Relaxed structures from a DFT study of ZrCl4 adsorbed on amorphous HfO2 with 6.7 OH per nm²

They can include metastable forms and reference structures, such as a clean host or a free molecule. Learned potentials proposed many of the starting structures, and made any amorphous part.

A slab (Cl4H14Hf28O63Zr), relaxed in r2SCAN+rVV10 with the first 49 atoms held:
110
Lattice="11.0452 0 0 -0.3012 10.8186 0 0 0 34" pbc="T T F"
H 3.936 6.808 5
O 4.146 7.473 5.655
H 0.503 1.544 6.021
H 2.618 3.776 6.006
O 1.034 0.885 6.479
O 1.971 3.436 6.627
H 6.892 8.544 6.691
O 1.544 9.102 6.869
O 9.528 8.735 7.066
Hf 3.057 7.979 7.209
H 4.377 10.627 7.22
O 2.018 6.307 7.3
O 4.565 9.685 7.311
O 6.901 8.257 7.61
Hf -0.088 9.996 7.559
O 10.165 4.413 7.75
Hf 2.333 1.742 7.914
O 4.261 1.958 7.916
Hf 1.026 4.792 7.981
H 6.879 6.044 7.958
O 9.872 0.572 8.287
O 6.962 5.309 8.578
O 7.571 2.533 8.751
Hf 8.725 8.243 8.782
O 1.72 0.124 8.932
Hf 5.617 9.168 9.042
O 1.548 3.061 9.13
Hf 8.717 4.309 9.109
O 3.958 7.954 9.117
Hf 5.618 2.347 9.356
O 9.403 6.454 9.389
O 10.53 9.066 9.431
O 5.564 0.263 9.567
Hf 8.797 1.012 9.78
O 7.66 9.826 9.836
O 0.983 5.385 9.872
O 5.046 4.194 9.951
O 6.887 7.56 9.973
O 9.74 2.813 10.215
Hf 6.206 5.764 10.69
O 1.466 8.172 10.661
Hf 0.733 10.249 10.7
Hf -0.152 6.857 10.828
Hf 0.517 3.438 10.92
O 7.726 4.499 10.956
O 4.279 2.079 11.061
O 6.846 1.814 11.203
Hf 3.387 7.977 11.179
O 5.192 9.052 11.168
O 9.964 0.154 11.236
O 0.982 1.472 11.322
O 4.182 6.112 11.333
O 2.819 10.169 11.545
O 10.292 5.036 11.587
Hf 5.148 0.299 11.655
Hf 7.381 8.71 11.749
Hf 4.011 4.005 11.756
O 9.406 8.091 11.788
O 2.085 3.813 12.164
O 6.758 6.88 12.473
O 6.671 10.442 12.544
Hf 7.455 3.106 12.642
O 5.742 4.195 12.655
O 0.471 9.888 12.705
O 0.401 6.857 12.892
Hf 10.77 1.061 12.953
O 8.832 1.705 13.245
O 10.945 3.148 13.218
O 3.059 8.121 13.254
O 4.377 0.296 13.533
Hf 10.22 5.135 13.569
Hf 10.18 8.581 13.732
Hf 2.249 10.123 13.739
O 8.259 4.709 13.803
H 5.776 4.975 13.873
O 3.206 5.174 13.922
O 7.945 8.729 13.857
O 1.538 1.224 14.052
Hf 7.944 0.124 14.219
Hf 1.838 3.291 14.168
O 6.6 1.793 14.281
Hf 1.922 6.811 14.342
O 9.661 10.493 14.268
O 3.864 2.84 14.396
Hf 7.46 6.717 14.384
O 9.486 6.82 14.615
H 5.355 9.585 14.651
O 0.759 5.048 14.785
O 5.826 5.47 14.776
O 0.991 8.588 14.836
Hf 4.916 1.312 15.265
O 5.851 10.128 15.281
Hf 4.152 4.687 15.662
O 3.057 10.616 15.652
O 2.978 6.429 16.128
O 6.751 7.574 16.139
O 2.346 3.65 16.25
O 5.18 3.066 16.462
H 2.668 10.403 16.506
H 1.67 4.21 16.648
H 3.207 7.085 16.812
Cl 8.222 10.817 16.774
H 5.957 6.207 16.996
Zr 6.347 9.125 17.224
H 5.662 3.075 17.292
O 5.31 5.577 17.407
Cl 5.423 0.591 17.798
H 4.857 6.141 18.057
Cl 4.171 8.325 18.156
Cl 7.539 8.557 19.192

A slab (Cl4H14Hf28O63Zr), relaxed in r2SCAN+rVV10 with the first 49 atoms held:
110
Lattice="11.0452 0 0 -0.3012 10.8186 0 0 0 34" pbc="T T F"
H 3.936 6.808 5
O 4.146 7.473 5.655
H 0.503 1.544 6.021
H 2.618 3.776 6.006
O 1.034 0.885 6.479
O 1.971 3.436 6.627
H 6.892 8.544 6.691
O 1.544 9.102 6.869
O 9.528 8.735 7.066
Hf 3.057 7.979 7.209
H 4.377 10.627 7.22
O 2.018 6.307 7.3
O 4.565 9.685 7.311
O 6.901 8.257 7.61
Hf -0.088 9.996 7.559
O 10.165 4.413 7.75
Hf 2.333 1.742 7.914
O 4.261 1.958 7.916
Hf 1.026 4.792 7.981
H 6.879 6.044 7.958
O 9.872 0.572 8.287
O 6.962 5.309 8.578
O 7.571 2.533 8.751
Hf 8.725 8.243 8.782
O 1.72 0.124 8.932
Hf 5.617 9.168 9.042
O 1.548 3.061 9.13
Hf 8.717 4.309 9.109
O 3.958 7.954 9.117
Hf 5.618 2.347 9.356
O 9.403 6.454 9.389
O 10.53 9.066 9.431
O 5.564 0.263 9.567
Hf 8.797 1.012 9.78
O 7.66 9.826 9.836
O 0.983 5.385 9.872
O 5.046 4.194 9.951
O 6.887 7.56 9.973
O 9.74 2.813 10.215
Hf 6.206 5.764 10.69
O 1.466 8.172 10.661
Hf 0.733 10.249 10.7
Hf -0.152 6.857 10.828
Hf 0.517 3.438 10.92
O 7.726 4.499 10.956
O 4.279 2.079 11.061
O 6.846 1.814 11.203
Hf 3.387 7.977 11.179
O 5.192 9.052 11.168
O 9.951 0.17 11.264
O 0.977 1.476 11.333
O 4.178 6.118 11.328
Hf 5.165 0.306 11.644
O 10.291 5.037 11.583
O 2.799 10.179 11.554
Hf 4.016 4.005 11.753
O 9.4 8.113 11.795
Hf 7.382 8.683 11.765
O 2.084 3.859 12.16
O 6.78 6.848 12.491
O 6.691 10.447 12.514
Hf 7.475 3.122 12.606
O 5.764 4.242 12.589
O 0.45 9.912 12.726
O 0.402 6.867 12.893
Hf 10.781 1.063 12.983
O -0.084 3.151 13.212
O 3.031 8.118 13.246
O 8.85 1.726 13.282
O 4.428 0.181 13.534
Hf 10.223 5.152 13.565
Hf 10.156 8.609 13.749
O 8.273 4.703 13.782
Hf 2.251 10.098 13.761
H 5.772 4.856 13.862
O 7.906 8.745 13.893
O 6.516 1.861 14.032
O 3.195 5.206 13.977
O 1.565 1.231 14.061
Hf 7.91 0.143 14.168
Hf 1.838 3.324 14.159
O 3.88 2.887 14.314
Hf 7.435 6.642 14.416
Hf 1.918 6.813 14.361
O 9.615 10.521 14.381
O 9.472 6.845 14.539
O 0.747 5.048 14.801
O 5.849 5.29 14.796
O 0.99 8.621 14.845
Hf 4.918 1.362 15.104
H 5.735 8.512 15.522
Hf 4.161 4.695 15.731
O 3.144 10.684 15.688
O 6.601 0.069 15.808
O 6.163 7.69 15.794
O 2.974 6.465 16.135
O 2.369 3.594 16.238
H 2.729 10.497 16.536
O 5.119 2.897 16.579
H 6.482 10.389 16.625
H 1.697 4.122 16.686
H 3.15 7.033 16.901
Cl 8.07 5.813 16.965
H 5.919 3.026 17.097
O 4.994 5.54 17.523
Zr 6.241 7.283 17.909
Cl 4.2 8.612 18.127
Cl 7.673 9.244 18.149
H 5.059 4.964 18.293
Cl 6.488 6.406 20.108

A slab (Cl4H14Hf28O63Zr), relaxed in r2SCAN+rVV10 with the first 49 atoms held:
110
Lattice="11.0452 0 0 -0.3012 10.8186 0 0 0 34" pbc="T T F"
H 3.936 6.808 5
O 4.146 7.473 5.655
H 0.503 1.544 6.021
H 2.618 3.776 6.006
O 1.034 0.885 6.479
O 1.971 3.436 6.627
H 6.892 8.544 6.691
O 1.544 9.102 6.869
O 9.528 8.735 7.066
Hf 3.057 7.979 7.209
H 4.377 10.627 7.22
O 2.018 6.307 7.3
O 4.565 9.685 7.311
O 6.901 8.257 7.61
Hf -0.088 9.996 7.559
O 10.165 4.413 7.75
Hf 2.333 1.742 7.914
O 4.261 1.958 7.916
Hf 1.026 4.792 7.981
H 6.879 6.044 7.958
O 9.872 0.572 8.287
O 6.962 5.309 8.578
O 7.571 2.533 8.751
Hf 8.725 8.243 8.782
O 1.72 0.124 8.932
Hf 5.617 9.168 9.042
O 1.548 3.061 9.13
Hf 8.717 4.309 9.109
O 3.958 7.954 9.117
Hf 5.618 2.347 9.356
O 9.403 6.454 9.389
O 10.53 9.066 9.431
O 5.564 0.263 9.567
Hf 8.797 1.012 9.78
O 7.66 9.826 9.836
O 0.983 5.385 9.872
O 5.046 4.194 9.951
O 6.887 7.56 9.973
O 9.74 2.813 10.215
Hf 6.206 5.764 10.69
O 1.466 8.172 10.661
Hf 0.733 10.249 10.7
Hf -0.152 6.857 10.828
Hf 0.517 3.438 10.92
O 7.726 4.499 10.956
O 4.279 2.079 11.061
O 6.846 1.814 11.203
Hf 3.387 7.977 11.179
O 5.192 9.052 11.168
O 9.956 0.153 11.253
O 0.969 1.471 11.332
O 4.176 6.111 11.328
O 10.297 5.032 11.606
O 2.809 10.168 11.56
Hf 5.178 0.308 11.658
Hf 4.007 4.012 11.731
Hf 7.389 8.698 11.745
O 9.416 8.091 11.779
O 2.094 3.783 12.183
O 6.769 6.875 12.469
O 6.702 10.452 12.5
Hf 7.463 3.115 12.608
O 5.72 4.208 12.656
O 0.455 9.892 12.721
O 0.401 6.855 12.905
Hf 10.772 1.056 12.982
O 8.849 1.732 13.231
O 10.954 3.146 13.246
O 3.021 8.09 13.239
O 4.392 0.24 13.54
Hf 10.194 5.134 13.596
Hf 10.162 8.592 13.737
Hf 2.251 10.09 13.744
O 8.234 4.684 13.833
O 7.961 8.76 13.824
H 5.708 5.09 13.855
O 3.183 5.128 13.965
O 1.548 1.21 14.071
O 6.532 1.805 14.052
Hf 7.926 0.138 14.175
Hf 1.812 3.292 14.199
Hf 1.91 6.809 14.363
Hf 7.435 6.752 14.414
O 9.643 10.511 14.369
O 3.836 2.791 14.561
O 9.478 6.837 14.599
O 0.741 5.052 14.81
O 5.748 5.569 14.762
O 0.99 8.581 14.859
Hf 4.966 1.202 15.212
H 6.52 3.352 15.308
O 6.145 10.489 15.54
Hf 4.162 4.602 15.648
O 3.098 10.565 15.668
H 6.155 9.542 15.828
O 6.686 7.834 15.947
O 5.869 3.225 16.021
O 3.075 6.441 16.116
O 2.343 3.643 16.288
H 2.588 10.528 16.481
H 6.33 7.373 16.713
H 1.702 4.193 16.753
Cl 8.508 1.69 16.866
H 3.143 6.915 16.947
Cl 8.201 5.139 17.288
Cl 4.979 1.359 17.889
Zr 6.875 3.201 17.909
Cl 4.875 4.942 18.154
O 7.077 2.966 19.787
H 6.771 2.705 20.655
